Relaxed surfaces of ZnAsCdSb (P21/c)

Miller indices refer to the conventional cell with roughly a = 6.1 Å, b = 7.8 Å, c = 8.1 Å, beta = 90.5°. A slab's termination, or an adsorbate's site, needn't be the most stable one. Unless it was free, the lattice is the bulk crystal's, which may come from another functional.

A (001) slab (8 As, 8 Cd, 8 Sb and 8 Zn atoms), relaxed in r2SCAN:
32
Lattice="6.0613 0 0 0 7.8464 0 0 0 28.8703" pbc="T T F"
Sb 3.759 0.594 7.189
As 5.242 4.245 7.512
Cd 5.929 6.717 7.847
Zn 3.101 2.9 8.127
As 0.867 3.419 9.117
Sb 2.305 7.151 9.24
Zn 3.768 4.99 9.441
Cd 5.598 1.191 9.532
Cd 0.346 4.984 11.234
Zn 2.634 0.874 11.337
Sb 3.859 3.241 11.506
As 5.221 7.363 11.648
As 0.891 0.475 13.129
Zn 3.374 7.076 13.349
Sb 2.295 4.651 13.358
Cd 5.902 2.897 13.55
Cd 0.245 6.82 15.32
Sb 3.852 0.728 15.512
Zn 2.774 3.153 15.521
As 5.257 4.398 15.742
As 0.927 3.44 17.222
Sb 2.289 7.165 17.364
Zn 3.514 4.797 17.534
Cd 5.802 1.061 17.636
Cd 0.55 5.114 19.338
Zn 2.379 1.067 19.43
Sb 3.843 3.227 19.631
As 5.281 7.342 19.753
Zn 3.047 6.824 20.743
Cd 0.219 2.793 21.023
As 0.906 0.322 21.358
Sb 2.389 4.518 21.681

A (11-1) slab (12 As, 12 Cd, 12 Sb and 12 Zn atoms), relaxed in r2SCAN:
48
Lattice="9.9149 0 0 -3.7266 9.4527 0 0 0 26.4834" pbc="T T F"
Sb 4.256 7.336 7.485
Sb 2.413 3.151 8.149
Zn 2.143 5.872 8.097
Cd 6.53 5.965 8.301
Zn 8.443 0.348 8.353
As 6.278 1.404 8.543
Cd 3.749 0.642 8.566
As -1.54 7.906 9.041
As 0.188 6.23 9.437
Sb 0.364 1.785 9.596
As 6.094 3.588 9.619
Cd -1.24 4.069 10.031
Zn 3.514 4.295 10.293
Sb 4.343 6.936 10.394
Cd 7.058 0.247 10.939
Zn 1.737 0.128 11.186
Zn 6.923 7.196 11.17
Cd 1.493 7.167 11.521
Sb 4.296 0.479 11.873
Zn 5.213 3.01 11.957
Cd 0.122 3.001 12.458
Sb -1.44 5.557 12.565
As 2.65 3.791 12.707
As 8.393 0.979 13.197
As -3.385 8.813 13.286
As 2.358 6.001 13.776
Sb 6.448 4.235 13.918
Cd 4.886 6.791 14.026
Zn -0.205 6.782 14.527
Sb 0.712 9.313 14.61
Cd 3.515 2.625 14.962
Zn 6.998 0.211 15.298
Zn 8 2.596 15.313
Cd 1.677 0.092 15.544
Sb 0.665 2.856 16.09
Zn 1.494 5.497 16.19
Cd 6.248 5.723 16.452
As -1.086 6.204 16.864
Sb 4.644 8.007 16.888
As 4.82 3.562 17.046
As 6.548 1.886 17.442
As -1.27 8.388 17.941
Cd 1.259 9.149 17.917
Zn -3.435 9.444 18.131
Cd 8.393 3.827 18.182
Sb 2.595 6.641 18.334
Zn 2.865 3.919 18.387
Sb 0.752 2.456 18.998

A (111) slab (12 As, 12 Cd, 12 Sb and 12 Zn atoms), relaxed in r2SCAN:
48
Lattice="9.9149 0 0 3.6843 9.4249 0 0 0 26.5823" pbc="T T F"
As 6.196 4.478 7.837
Cd 4.104 6.102 7.841
As 4.062 8.843 8.337
Zn 8.133 5.755 8.362
Sb 4.26 1.189 8.461
Cd 6.998 1.978 8.513
Zn 1.655 1.462 8.605
Sb 10.062 3.746 8.694
Sb 12.012 5.5 9.612
Sb 8.209 8.066 9.625
As 8.508 0.237 9.828
Zn 10.724 7.682 10.164
As 5.917 4.732 10.333
Cd 5.353 7.51 10.31
Zn 4.968 2.305 10.826
Cd 9.99 2.075 11.223
Cd 8.51 4.693 11.157
Zn 3.442 4.35 11.526
As 2.624 1.974 12.065
Cd 7.193 8.85 12.306
As 10.143 6.418 12.531
Zn 11.555 8.565 12.505
Sb 4.233 8.192 12.884
Sb 6.372 1.294 12.961
Sb 8.509 2.991 13.622
Sb 4.417 5.518 13.698
Zn 7.01 5.145 14.077
As 8.422 7.292 14.051
Cd 11.372 4.861 14.276
As 2.342 2.311 14.517
Zn 5.208 9.361 15.057
Cd 4.89 2.211 15.359
Cd 10.054 9.017 15.425
Zn 9.912 1.981 15.757
As 12.647 8.978 16.25
Cd 3.297 6.201 16.272
Zn 7.841 6.028 16.419
As 6.373 4.048 16.755
Sb 10.356 5.644 16.957
Sb 6.553 8.21 16.97
Sb 4.818 0.539 17.888
Zn 3.311 2.824 17.977
Cd 7.883 2.308 18.069
Sb 10.621 3.097 18.122
As 4.588 4.867 18.246
Zn 10.432 7.956 18.22
Cd 4.546 7.608 18.741
As 12.369 9.232 18.746

A (10-1) slab (12 As, 12 Cd, 12 Sb and 12 Zn atoms), relaxed in r2SCAN with the first 20 atoms held:
48
Lattice="7.8464 0 0 0 10.1607 0 0 0 29.4106" pbc="T T F"
Zn 7.045 6.455 11.945
As 4.389 9.419 12.039
As 3.457 1.49 12.522
Zn 0.802 4.454 12.616
Cd 6.804 9.736 13.129
Sb 7.133 2.463 13.532
Sb 3.21 5.184 13.454
Cd 2.881 8.072 13.857
Zn 4.725 3.193 14.37
As 7.38 6.157 14.464
As 0.466 8.389 14.947
Zn 3.122 1.192 15.041
Cd 4.966 6.474 15.554
Sb 0.713 1.922 15.878
Sb 4.636 9.361 15.957
Cd 1.043 4.81 16.282
Zn 7.045 10.091 16.794
As 4.389 2.895 16.889
As 3.457 5.126 17.371
Zn 0.802 8.091 17.466
Sb 3.583 1.507 7.921
Sb 7.238 9.105 8.39
Zn 1.13 0.958 8.461
Cd 2.781 4.077 8.846
Cd 6.782 6.367 8.753
As 4.063 6.434 8.92
Zn 4.989 9.959 9.47
As 7.392 2.431 9.582
As 0.485 4.624 10.073
Cd 4.876 2.515 10.44
Zn 3.062 8.087 10.368
Sb 0.546 8.506 10.93
Sb 4.857 5.273 11.188
Cd 1.029 1.252 11.477
Cd 6.817 3.133 17.934
Sb 2.99 9.273 18.223
Sb 7.3 6.039 18.481
Cd 2.97 1.87 18.97
Zn 4.784 6.458 19.043
As 7.361 9.921 19.337
As 0.455 1.954 19.828
Zn 2.857 4.587 19.94
As 3.783 8.112 20.491
Cd 5.065 0.308 20.564
Cd 1.065 8.179 20.658
Zn 6.716 3.427 20.949
Sb 0.609 5.44 21.02
Sb 4.263 2.878 21.49
